Relaxed point defects in AsS (Pbcn)

Each is one defect in a periodic cell, named by the atoms that it adds and removes. Nearby atoms may have rearranged, and its site needn't be the most stable one. Unless it was free, the lattice is the bulk crystal's, which may come from another functional.

One interstitial C atom (As64CS64, charge +4), loosely relaxed in r2SCAN+rVV10:
129
Lattice="7.4808 -10.3428 0 -7.4808 -10.3428 0 0 0 -18.4633" pbc="T T T"
As 0.964 -16.623 -17.951
As -4.743 -11.339 -17.901
S 0.835 -14.375 -17.759
As 2.694 -11.441 -17.849
S -4.51 -9.109 -17.769
S -2.747 -14.204 -17.697
S 2.858 -9.199 -17.715
S -0.996 -9.103 -17.554
S 6.356 -8.957 -17.605
As 4.353 -6.039 -17.555
S -2.734 -3.884 -17.545
S 0.826 -3.849 -17.546
As -2.531 -6.109 -17.279
As 0.926 -6.05 -17.145
As -1.006 -11.218 -16.732
As 6.542 -10.995 -16.707
S 2.784 -5.825 -15.571
S -6.528 -10.338 -15.518
S 0.857 -11.042 -15.416
S -0.909 -6.031 -15.391
S -0.684 -16.522 -15.177
S 2.429 -16.488 -15.187
S -2.728 -11.169 -15.204
S 4.821 -11.11 -15.205
As -0.932 -14.277 -14.772
As -4.726 -14.011 -14.793
As 2.709 -14.263 -14.712
As 0.907 -8.908 -14.694
As -1.001 -3.856 -14.674
As -2.763 -9.019 -14.529
As 4.651 -8.97 -14.529
C 0.874 -16.952 -14.34
As 0.875 -19.048 -14.006
As -2.843 -14.121 -13.099
As 0.859 -14.172 -13.034
As 4.596 -14.202 -12.979
As 2.724 -9.073 -12.97
As 0.92 -3.864 -13.042
As -0.864 -8.925 -12.89
S 0.874 -16.394 -12.628
As -4.452 -9.049 -12.643
As 6.293 -8.923 -12.576
S -2.881 -16.276 -12.42
S -4.757 -11.239 -12.399
S 2.718 -11.249 -12.415
S 1.011 -6.052 -12.431
S -0.848 -11.093 -12.267
S 6.619 -11.119 -12.263
S -2.815 -5.981 -12.208
As 2.851 -6.124 -10.958
As 0.975 -11.325 -10.887
As -6.509 -11.323 -10.84
As -4.251 -6.13 -10.361
S 2.817 -3.978 -10.259
As -0.725 -6.244 -10.179
S 2.76 -14.322 -10.115
S -6.456 -9.189 -10.139
S 1 -9.199 -10.12
S -0.753 -4.007 -10.139
S -0.811 -14.485 -10.015
S -2.862 -9.267 -10.02
S 4.571 -9.247 -9.993
As -2.689 -11.517 -9.866
As 4.736 -11.491 -9.84
As -1.012 -16.715 -9.73
As 1.093 -4.051 -8.68
S 0.92 -6.303 -8.561
As 0.983 -14.448 -8.509
As -4.733 -9.316 -8.527
As 2.706 -9.295 -8.524
S -2.704 -6.356 -8.504
S -4.563 -11.55 -8.438
S 2.89 -11.533 -8.404
S 0.846 -16.693 -8.314
S -0.997 -11.591 -8.288
S 6.478 -11.574 -8.296
S -2.763 -16.739 -8.24
As -2.757 -4.211 -7.566
As -2.793 -14.59 -7.485
As -0.966 -9.446 -7.545
As 6.51 -9.438 -7.537
S 2.893 -14.844 -6.221
S -6.591 -9.674 -6.209
S 0.879 -9.679 -6.196
S 2.818 -4.502 -6.173
S -2.728 -9.527 -6.051
S -0.989 -4.405 -6.138
S -1.034 -14.674 -6.005
S 4.756 -9.519 -6.041
As 0.93 -11.85 -5.545
As -4.623 -6.665 -5.516
As 2.815 -6.672 -5.507
As 0.922 -1.493 -5.53
As -0.979 -16.856 -5.409
As -2.781 -11.701 -5.446
As 4.712 -11.696 -5.446
As -0.977 -6.563 -5.437
As 0.974 -16.842 -3.83
As -0.891 -11.844 -3.777
As -4.697 -11.673 -3.832
As 2.792 -11.699 -3.841
As 0.94 -6.598 -3.821
As -0.894 -1.466 -3.755
As -2.825 -6.631 -3.725
As 4.615 -6.635 -3.719
S -4.743 -9.485 -3.275
S 1.016 -14.658 -3.233
S 2.736 -9.526 -3.247
S -2.919 -14.783 -3.113
S -0.859 -9.683 -3.119
S 6.606 -9.635 -3.122
S 0.931 -4.45 -3.053
S -2.84 -4.442 -3.117
As 2.801 -14.525 -1.774
As 0.971 -9.417 -1.757
As -6.509 -9.347 -1.802
As 2.783 -4.168 -1.72
S 2.75 -16.674 -0.99
S -6.483 -11.453 -0.962
S 1.001 -11.543 -0.965
S -0.92 -16.58 -0.923
As -0.938 -14.31 -0.804
S -2.905 -11.441 -0.839
S 2.738 -6.298 -0.768
S 4.614 -11.487 -0.747
As -2.682 -9.204 -0.735
As 4.685 -9.236 -0.73
S -1.026 -6.206 -0.567
As -0.96 -3.901 -0.609

One interstitial C atom (As64CS64), loosely relaxed in r2SCAN+rVV10:
129
Lattice="7.4808 -10.3428 0 -7.4808 -10.3428 0 0 0 -18.4633" pbc="T T T"
As 1.014 -16.621 -17.843
As -4.77 -11.459 -17.827
As 2.695 -11.455 -17.84
As 1.021 -6.282 -17.824
S 0.84 -14.381 -17.671
S -4.603 -9.218 -17.66
S 2.882 -9.217 -17.669
S 0.856 -4.043 -17.646
S -2.741 -14.328 -17.51
S -1.021 -9.151 -17.513
S 6.466 -9.16 -17.524
S -2.737 -3.98 -17.501
As -0.984 -11.284 -16.755
As 6.5 -11.289 -16.754
As -2.766 -16.46 -16.744
As -2.771 -6.115 -16.743
S 2.867 -16.213 -15.401
S -6.62 -11.039 -15.408
S 0.865 -11.037 -15.418
S 2.878 -5.876 -15.395
S -1.007 -16.372 -15.251
S -2.735 -11.209 -15.252
S 4.749 -11.206 -15.253
S -1.013 -6.034 -15.246
As 0.903 -19.215 -14.753
As 0.906 -8.87 -14.761
As -0.955 -14.197 -14.66
As -4.649 -14.054 -14.731
As 2.829 -14.05 -14.735
As -2.79 -9.03 -14.67
As 4.693 -9.027 -14.673
As -0.957 -3.857 -14.658
As -4.708 -9.029 -13.056
As 2.776 -9.025 -13.062
As -0.917 -19.218 -12.979
As 0.956 -14.197 -13.041
As -2.822 -14.045 -12.962
As 4.653 -14.046 -12.964
As -0.912 -8.877 -12.985
As 0.958 -3.859 -13.041
S 1.015 -16.373 -12.453
S -4.751 -11.205 -12.464
S 2.725 -11.203 -12.484
S 1.024 -6.035 -12.453
S -2.86 -16.207 -12.295
S -0.866 -11.043 -12.324
S 6.61 -11.039 -12.309
S -2.87 -5.867 -12.302
As 2.77 -16.447 -10.958
As -6.507 -11.284 -10.968
As 0.978 -11.279 -10.977
As 2.779 -6.109 -10.954
S 2.749 -14.313 -10.201
S -6.501 -9.144 -10.205
S 1.013 -9.146 -10.225
S 2.75 -3.979 -10.187
S -2.818 -9.207 -10.133
S 4.605 -9.218 -10.054
S -0.845 -14.385 -10.032
S -0.834 -4.06 -10.039
As 4.731 -11.472 -9.944
As -2.683 -11.442 -9.872
As -1.003 -16.627 -9.816
As -1.014 -6.298 -9.841
As -4.704 -9.193 -8.755
As 2.739 -9.243 -8.66
As 1.023 -14.375 -8.636
As 1.025 -4.067 -8.62
S 2.888 -11.481 -8.491
S -4.576 -11.426 -8.483
S 0.857 -16.607 -8.403
S 0.852 -6.308 -8.434
S -2.724 -16.715 -8.256
S 6.384 -11.65 -8.338
S -0.984 -11.529 -8.292
S -2.735 -6.369 -8.273
As -2.766 -14.577 -7.504
As -0.9 -9.398 -7.505
As -2.733 -4.223 -7.533
As 6.464 -9.603 -7.364
S -5.867 -9.015 -6.268
C -7.003 -10.181 -6.181
S 0.922 -9.666 -6.155
S 2.868 -4.478 -6.166
S 2.915 -14.699 -6.149
S -1.019 -14.639 -6.002
S 4.636 -9.547 -5.96
S -2.661 -9.448 -6.046
S -0.993 -4.318 -6.024
As 0.891 -11.822 -5.475
As -2.815 -11.619 -5.451
As 2.839 -6.639 -5.497
As -4.594 -6.498 -5.477
As -0.944 -16.816 -5.422
As 4.611 -11.708 -5.35
As -0.951 -6.485 -5.409
As 0.803 -1.562 -5.412
As 0.981 -16.787 -3.804
As -4.719 -11.632 -3.819
As 0.968 -6.498 -3.804
As -0.964 -11.791 -3.735
As 2.715 -11.682 -3.732
As -2.802 -6.593 -3.692
As 4.661 -6.646 -3.724
As -0.996 -1.488 -3.664
S 1.016 -14.62 -3.193
S -4.782 -9.472 -3.183
S 2.695 -9.493 -3.183
S 1.015 -4.326 -3.199
S -2.875 -14.827 -3.053
S -0.898 -9.633 -3.054
S 6.602 -9.642 -3.068
S -2.844 -4.439 -3.004
As 2.769 -14.559 -1.685
As -6.529 -9.42 -1.687
As 0.937 -9.398 -1.698
As 2.768 -4.244 -1.705
S 2.737 -16.7 -0.948
S -6.496 -11.553 -0.939
S 0.961 -11.533 -0.931
S 2.735 -6.374 -0.937
S -0.847 -16.652 -0.799
S -2.911 -11.479 -0.789
S 4.568 -11.484 -0.799
S -0.846 -6.304 -0.773
As -1.029 -14.412 -0.624
As -2.742 -9.238 -0.621
As 4.743 -9.243 -0.63
As -1.012 -4.062 -0.601

One interstitial C atom (As64CS64, charge -2), loosely relaxed in r2SCAN+rVV10:
129
Lattice="7.4808 -10.3428 0 -7.4808 -10.3428 0 0 0 -18.4633" pbc="T T T"
As 2.737 -11.502 -17.844
As -4.725 -11.424 -17.835
S -4.513 -9.182 -17.678
S 2.87 -9.245 -17.662
As 1.013 -6.163 -17.69
As 1.218 -16.57 -17.566
S 0.847 -14.358 -17.586
S -0.95 -9.231 -17.599
S -2.765 -14.375 -17.453
S 6.473 -9.146 -17.477
S -2.65 -3.956 -17.506
S 0.972 -3.898 -17.477
As -2.217 -6.168 -17.23
As -2.773 -16.486 -16.679
As -0.98 -11.342 -16.745
As 6.507 -11.279 -16.724
S 2.812 -16.268 -15.552
S 0.865 -11.079 -15.392
S -6.627 -11.045 -15.36
S -0.93 -6.081 -15.251
S -1 -16.385 -15.191
S -2.725 -11.208 -15.24
S 4.749 -11.21 -15.216
S 2.938 -5.888 -15.234
As 2.748 -14.17 -14.857
As 0.906 -19.209 -14.763
As 0.915 -8.903 -14.776
As -4.633 -14.057 -14.67
As -2.78 -9.012 -14.722
As 4.687 -9.027 -14.661
As -0.957 -3.902 -14.705
As -0.98 -14.207 -14.612
As 0.96 -14.17 -13.051
As 4.589 -14.076 -13.091
As -4.69 -8.984 -13.086
As 2.769 -9.002 -13.054
As -0.917 -19.176 -12.977
As -0.915 -8.847 -13.014
As 0.925 -3.834 -13.03
As -2.823 -14.01 -12.885
S -4.747 -11.156 -12.454
S 0.994 -16.338 -12.414
S 2.72 -11.172 -12.435
S 1 -6.002 -12.395
S -0.88 -10.998 -12.292
S 6.607 -10.992 -12.282
S -2.893 -5.866 -12.322
S -2.878 -16.17 -12.212
As 2.762 -16.426 -10.953
As 0.959 -11.252 -10.956
As -6.503 -11.238 -10.964
As 2.745 -6.067 -10.894
S 2.752 -14.287 -10.193
S -6.477 -9.108 -10.182
S 0.989 -9.118 -10.173
S 2.708 -3.932 -10.14
S -0.841 -14.328 -10.045
S -2.896 -9.173 -10.01
S 4.579 -9.164 -10.012
S -0.869 -4.001 -10.022
As -1.018 -16.566 -9.879
As -1.05 -6.24 -9.852
As -2.72 -11.414 -9.831
As 4.759 -11.408 -9.847
As 1.032 -14.36 -8.622
As -4.768 -9.195 -8.607
As 2.707 -9.198 -8.608
As 0.982 -4.025 -8.577
S 0.836 -16.594 -8.44
S -4.591 -11.437 -8.425
S 2.893 -11.439 -8.431
S 0.806 -6.266 -8.419
S -2.729 -16.665 -8.289
S -1.009 -11.506 -8.256
S 6.476 -11.497 -8.28
S -2.772 -6.323 -8.283
As -2.763 -14.542 -7.509
As -0.982 -9.381 -7.463
As 6.51 -9.373 -7.481
As -2.792 -4.193 -7.507
S 2.822 -14.763 -6.209
S 2.863 -4.452 -6.187
S -6.609 -9.641 -6.146
S 0.858 -9.636 -6.124
S -1.029 -14.636 -5.986
S -2.733 -9.483 -5.967
S 4.753 -9.463 -5.992
S -1.057 -4.308 -5.985
As 0.92 -11.808 -5.471
As -4.72 -6.578 -5.526
As 2.818 -6.612 -5.52
As 0.908 -1.464 -5.467
As -0.991 -16.808 -5.375
As -2.786 -11.666 -5.388
As 4.715 -11.638 -5.386
As -1.018 -6.494 -5.421
As 0.939 -16.804 -3.784
As -4.701 -11.666 -3.768
As 2.793 -11.641 -3.777
As 0.911 -6.527 -3.806
As -0.907 -11.856 -3.696
As -2.902 -6.628 -3.738
As 4.603 -6.611 -3.707
As -0.901 -1.431 -3.678
S -4.735 -9.486 -3.192
S 2.713 -9.475 -3.188
S 0.943 -4.353 -3.217
S -2.935 -14.797 -3.06
S 0.992 -14.65 -3.147
S -2.913 -4.464 -3.067
S -0.865 -9.712 -2.999
S 6.631 -9.608 -3.03
As 2.784 -14.588 -1.665
As -6.479 -9.376 -1.667
As 2.704 -4.253 -1.72
As 0.975 -9.439 -1.613
S -1.047 -7.027 -1.487
S 2.601 -6.366 -0.952
S 2.778 -16.691 -0.861
S 1.038 -11.629 -0.943
S -6.474 -11.507 -0.937
S -2.898 -11.637 -0.76
S 4.608 -11.47 -0.79
S -0.836 -16.735 -0.692
As -2.651 -9.314 -0.73
As -1.014 -14.552 -0.556
As 4.751 -9.225 -0.593
As -0.849 -3.959 -0.482
C -0.718 -5.928 -0.181

One interstitial C atom (As64CS64, charge -1, atomic moments summing to 0.6 μB), loosely relaxed in r2SCAN+rVV10:
129
Lattice="7.4808 -10.3428 0 -7.4808 -10.3428 0 0 0 -18.4633" pbc="T T T"
As 2.746 -11.488 -17.827
As -4.746 -11.444 -17.824
S -4.533 -9.207 -17.67
S 2.875 -9.235 -17.655
As 0.989 -6.171 -17.673
As 1.216 -16.577 -17.584
S 0.865 -14.36 -17.595
S -0.96 -9.219 -17.569
S -2.74 -14.367 -17.467
S 6.476 -9.141 -17.481
S -2.644 -3.938 -17.515
S 0.959 -3.908 -17.514
As -2.306 -6.149 -17.2
As -2.765 -16.487 -16.708
As -0.973 -11.332 -16.724
As 6.506 -11.273 -16.728
S 2.88 -16.265 -15.585
S 0.871 -11.081 -15.383
S -6.618 -11.046 -15.377
S -0.935 -6.068 -15.305
S 2.925 -5.895 -15.283
S -1.001 -16.391 -15.21
S -2.724 -11.207 -15.233
S 4.754 -11.207 -15.221
As 2.773 -14.154 -14.884
As 0.913 -8.91 -14.753
As 0.913 -19.216 -14.747
As -4.64 -14.069 -14.691
As -2.773 -9.015 -14.691
As 4.691 -9.027 -14.653
As -0.946 -3.889 -14.72
As -0.972 -14.212 -14.629
As 0.98 -14.2 -13.082
As 4.599 -14.104 -13.108
As -4.685 -8.99 -13.067
As -0.914 -19.183 -12.969
As 2.776 -9.008 -13.043
As -0.912 -8.86 -12.987
As 0.924 -3.844 -13.041
As -2.824 -14.024 -12.915
S 0.995 -16.358 -12.419
S -4.753 -11.163 -12.447
S 2.725 -11.181 -12.433
S 0.995 -6.014 -12.414
S -0.871 -11.013 -12.285
S 6.611 -11 -12.286
S -2.886 -5.884 -12.32
S -2.88 -16.182 -12.236
As 2.763 -16.434 -10.956
As -6.508 -11.245 -10.954
As 0.968 -11.262 -10.945
As 2.745 -6.082 -10.915
S 2.747 -14.293 -10.2
S -6.48 -9.112 -10.18
S 0.993 -9.128 -10.17
S 2.711 -3.946 -10.159
S -0.863 -14.34 -10.033
S -2.895 -9.176 -10.008
S 4.579 -9.169 -10.006
S -0.869 -4.009 -10.022
As -1.031 -16.578 -9.859
As -2.727 -11.419 -9.833
As 4.758 -11.413 -9.844
As -1.042 -6.251 -9.845
As 1.023 -14.362 -8.631
As -4.768 -9.198 -8.606
As 2.708 -9.204 -8.6
As 0.989 -4.03 -8.594
S 0.829 -16.597 -8.44
S -4.596 -11.44 -8.423
S 2.894 -11.446 -8.425
S 0.812 -6.271 -8.419
S -2.742 -16.678 -8.263
S -1.015 -11.511 -8.255
S 6.474 -11.501 -8.273
S -2.762 -6.33 -8.271
As -2.777 -14.557 -7.479
As -0.98 -9.386 -7.471
As 6.508 -9.378 -7.481
As -2.79 -4.202 -7.502
S 2.813 -14.763 -6.209
S 2.845 -4.475 -6.151
S -6.61 -9.63 -6.143
S 0.855 -9.634 -6.124
S -1.035 -14.641 -5.969
S -2.731 -9.479 -5.97
S 4.748 -9.464 -5.989
S -1.057 -4.303 -5.976
As 0.918 -11.801 -5.474
As -4.736 -6.584 -5.546
As 2.798 -6.629 -5.462
As 0.895 -1.447 -5.46
As -0.992 -16.816 -5.374
As -2.788 -11.659 -5.391
As 4.717 -11.638 -5.387
As -1.016 -6.486 -5.4
As 0.942 -16.802 -3.792
As -4.704 -11.66 -3.775
As 2.795 -11.646 -3.785
As -2.935 -6.618 -3.765
As -0.905 -11.856 -3.705
As 4.609 -6.617 -3.688
As 0.871 -6.468 -3.725
As -0.91 -1.428 -3.672
S -4.738 -9.482 -3.19
S 2.714 -9.483 -3.185
S 0.946 -4.291 -3.182
S -2.927 -14.798 -3.056
S 0.995 -14.651 -3.137
S -2.927 -4.457 -3.083
S -0.866 -9.718 -2.986
S 6.631 -9.605 -3.023
As 2.785 -14.577 -1.667
As -6.479 -9.369 -1.671
As 2.732 -4.236 -1.699
As 0.99 -9.467 -1.62
S -0.966 -6.937 -1.572
S 2.791 -16.697 -0.869
S 1.039 -11.63 -0.933
S -6.469 -11.503 -0.934
S 2.603 -6.351 -0.928
S -2.894 -11.581 -0.773
S 4.602 -11.459 -0.789
S -0.81 -16.724 -0.683
As -2.679 -9.326 -0.682
As -0.99 -14.531 -0.566
As 4.753 -9.217 -0.594
As -0.864 -3.911 -0.513
C -0.728 -5.888 -0.25

One interstitial C atom (As64CS64, charge +1, atomic moments summing to 0.6 μB), loosely relaxed in r2SCAN+rVV10:
129
Lattice="7.4808 -10.3428 0 -7.4808 -10.3428 0 0 0 -18.4633" pbc="T T T"
As 2.733 -11.483 -17.874
As 1.025 -16.631 -17.818
As -4.732 -11.459 -17.82
As 1.014 -6.299 -17.771
S 0.857 -14.39 -17.655
S -4.568 -9.215 -17.678
S 2.899 -9.24 -17.684
S 0.853 -4.054 -17.624
S -2.732 -14.331 -17.496
S -0.961 -9.161 -17.512
S 6.477 -9.158 -17.515
S -2.738 -3.992 -17.484
As -2.766 -16.466 -16.728
As -0.946 -11.296 -16.744
As 6.497 -11.288 -16.739
As -2.775 -6.126 -16.721
S 2.864 -16.217 -15.378
S -6.613 -11.039 -15.413
S 0.888 -11.046 -15.394
S 2.877 -5.87 -15.38
S -2.72 -11.211 -15.267
S 4.734 -11.207 -15.253
S -1.012 -16.372 -15.229
S -1.024 -6.032 -15.217
As 0.891 -19.212 -14.768
As 2.814 -14.05 -14.728
As -4.661 -14.047 -14.729
As -2.788 -9.029 -14.692
As 4.672 -9.026 -14.67
As 0.904 -8.882 -14.735
As -0.964 -14.195 -14.648
As -0.965 -3.851 -14.65
As -4.712 -9.018 -13.082
As -0.932 -19.207 -12.993
As 0.946 -14.185 -13.03
As -2.84 -14.037 -12.959
As 4.639 -14.036 -12.962
As 2.766 -9.011 -13.038
As -0.934 -8.865 -12.988
As 0.948 -3.838 -13.034
S -4.774 -11.192 -12.476
S 1 -16.361 -12.434
S 2.698 -11.187 -12.421
S 0.998 -6.011 -12.433
S -2.884 -16.193 -12.273
S -0.901 -11.031 -12.313
S 6.576 -11.031 -12.336
S -2.879 -5.85 -12.279
As -6.543 -11.266 -10.999
As 0.915 -11.289 -10.955
As 2.759 -16.443 -10.949
As 2.748 -6.089 -10.937
S -6.51 -9.107 -10.27
S 2.724 -14.318 -10.165
S 0.921 -9.152 -10.174
S 2.722 -3.956 -10.166
S -2.908 -9.203 -10.092
S 4.48 -9.206 -10.072
S -0.863 -14.357 -10.019
S -0.86 -4.012 -10.007
As -1.044 -16.593 -9.868
As -2.782 -11.454 -9.874
As 4.683 -11.461 -9.94
As -1.036 -6.257 -9.848
As -4.776 -9.179 -8.74
As 1.001 -14.394 -8.602
As 2.596 -9.259 -8.592
As 1.007 -4.047 -8.599
S 2.853 -11.498 -8.471
S -4.653 -11.416 -8.468
S 0.811 -16.634 -8.435
S 6.429 -11.402 -8.379
S 0.823 -6.286 -8.42
S -2.764 -16.679 -8.286
S -1.085 -11.547 -8.288
S -2.752 -6.366 -8.271
As 6.159 -9.224 -7.876
As -2.781 -14.571 -7.476
As -1.06 -9.422 -7.505
As -2.78 -4.246 -7.495
S 0.761 -19.504 -6.36
S 0.848 -9.657 -6.238
S 2.863 -14.807 -6.144
S 4.72 -9.435 -6.097
S 2.863 -4.522 -6.145
S -1.023 -14.635 -5.979
S -2.76 -9.529 -5.96
S -1.039 -4.335 -5.989
C -6.61 -10.64 -5.884
As 0.955 -11.826 -5.579
As 4.75 -11.621 -5.51
As 2.831 -6.676 -5.461
As -4.631 -6.619 -5.473
As -0.969 -16.801 -5.381
As -2.751 -11.706 -5.351
As -0.963 -6.509 -5.391
As 1.074 -1.937 -5.166
As 2.829 -11.649 -3.893
As 0.968 -16.801 -3.782
As -0.811 -11.823 -3.759
As 0.956 -6.515 -3.778
As -2.824 -6.645 -3.692
As 4.647 -6.628 -3.684
As -0.963 -1.444 -3.675
As -4.496 -11.73 -3.546
S 2.761 -9.483 -3.264
S 1.031 -14.64 -3.175
S -4.735 -9.522 -3.225
S -0.833 -9.664 -3.094
S 6.664 -9.627 -3.124
S 0.99 -4.364 -3.101
S -2.898 -14.817 -3.015
S -2.849 -4.484 -3.032
As 1.01 -9.427 -1.756
As 2.795 -14.585 -1.683
As -6.472 -9.415 -1.705
As 2.764 -4.282 -1.623
S 1.039 -11.562 -1.001
S -6.461 -11.548 -0.96
S 2.747 -16.718 -0.93
S 2.738 -6.413 -0.887
S -0.838 -16.659 -0.777
S -2.849 -11.486 -0.753
S 4.607 -11.484 -0.818
S -0.843 -6.329 -0.74
As -1.008 -14.419 -0.601
As -2.684 -9.239 -0.606
As 4.762 -9.24 -0.618
As -1.012 -4.087 -0.577

One interstitial C atom (As64CS64, charge +3, atomic moments summing to 0.6 μB), loosely relaxed in r2SCAN+rVV10:
129
Lattice="7.4808 -10.3428 0 -7.4808 -10.3428 0 0 0 -18.4633" pbc="T T T"
As 1.002 -16.625 -17.795
As -4.761 -11.477 -17.823
As 2.714 -11.449 -17.845
S -4.561 -9.237 -17.676
S 2.904 -9.21 -17.686
As 1.138 -6.241 -17.698
S 0.891 -14.381 -17.628
S 0.854 -4.013 -17.621
S -2.713 -3.935 -17.619
S -2.699 -14.329 -17.504
S -1.013 -9.182 -17.528
S 6.478 -9.135 -17.526
As -2.732 -6.13 -17.331
As -2.72 -16.462 -16.737
As -0.963 -11.319 -16.737
As 6.5 -11.256 -16.749
S -6.615 -11.045 -15.405
S 0.886 -11.047 -15.403
S 2.878 -5.861 -15.412
S -2.713 -11.328 -15.257
S -1.001 -16.366 -15.209
S 3.16 -16.244 -15.163
S 4.746 -11.158 -15.247
S -1.33 -6.035 -15.124
As 0.913 -19.227 -14.76
As -4.65 -14.024 -14.754
As 0.906 -8.886 -14.755
As -2.787 -9.111 -14.704
As 4.693 -8.992 -14.664
As -0.953 -3.729 -14.683
As -0.929 -14.18 -14.633
As 2.847 -13.983 -14.632
C -2.85 -6.35 -14.285
As -4.684 -9.03 -13.078
As 2.774 -9 -13.055
As 0.958 -3.811 -13.06
As -0.906 -19.205 -12.984
As 0.949 -14.17 -12.954
As -2.833 -14.003 -12.974
As 4.72 -13.937 -12.978
As -0.929 -8.911 -12.992
S -2.801 -5.89 -12.624
S -4.75 -11.189 -12.475
S 2.73 -11.171 -12.466
S 0.993 -5.994 -12.484
S 0.901 -16.373 -12.399
S -2.904 -16.168 -12.265
S -0.867 -11.06 -12.316
S 6.611 -11.015 -12.313
As 0.975 -11.257 -10.968
As -6.508 -11.247 -10.979
As 2.688 -6.078 -10.942
As 2.405 -16.542 -10.675
S 2.722 -14.331 -10.232
S -6.478 -9.127 -10.163
S 1.001 -9.134 -10.192
S 2.69 -3.952 -10.167
As -1.184 -16.525 -10.09
S -0.892 -14.287 -10.076
S -2.912 -9.196 -10.006
S 4.583 -9.2 -10.023
S -0.879 -4.055 -10
As -2.723 -11.434 -9.852
As 4.775 -11.441 -9.85
As -1.036 -6.302 -9.762
S 0.93 -16.6 -8.716
As 0.985 -14.299 -8.68
As -4.757 -9.267 -8.564
As 2.716 -9.248 -8.609
As 0.985 -4.042 -8.587
S -2.701 -16.703 -8.355
S -4.587 -11.502 -8.432
S 2.906 -11.491 -8.439
S 0.831 -6.304 -8.412
S -1.012 -11.537 -8.276
S 6.479 -11.547 -8.276
S -2.764 -6.372 -8.22
As -2.754 -14.585 -7.519
As -0.974 -9.41 -7.492
As 6.51 -9.413 -7.503
As -2.782 -4.232 -7.456
S -6.607 -9.659 -6.159
S 0.87 -9.652 -6.158
S 2.899 -4.51 -6.164
S 2.848 -14.825 -6.131
S -0.951 -14.713 -6.078
S -2.735 -9.505 -6.002
S 4.752 -9.5 -6.007
S -1.009 -4.323 -5.981
As 0.917 -11.819 -5.513
As -4.64 -6.652 -5.492
As 2.844 -6.678 -5.502
As 0.919 -1.481 -5.511
As -0.934 -16.875 -5.412
As -2.782 -11.686 -5.433
As 4.703 -11.675 -5.426
As -0.95 -6.506 -5.414
As 0.98 -16.881 -3.794
As -4.692 -11.695 -3.814
As 2.789 -11.684 -3.813
As 0.972 -6.548 -3.804
As -0.906 -11.844 -3.742
As -2.819 -6.664 -3.715
As 4.663 -6.699 -3.727
As -0.902 -1.486 -3.737
S 1.018 -14.709 -3.16
S -4.744 -9.523 -3.218
S 2.724 -9.51 -3.228
S -0.878 -9.685 -3.072
S 6.618 -9.669 -3.065
S -2.841 -4.49 -3.052
S 0.997 -4.384 -3.124
S -2.844 -14.884 -3.002
As 2.797 -14.557 -1.725
As -6.5 -9.435 -1.725
As 0.966 -9.437 -1.734
As 2.792 -4.269 -1.676
S 1.01 -11.568 -0.961
S 2.789 -16.708 -0.886
S -6.473 -11.565 -0.943
S 2.726 -6.409 -0.87
S -2.91 -11.55 -0.804
S 4.579 -11.493 -0.808
S -0.801 -16.672 -0.733
As -2.714 -9.32 -0.669
As 4.765 -9.253 -0.651
As -0.921 -3.995 -0.704
As -0.981 -14.402 -0.596
S -0.923 -6.286 -0.639
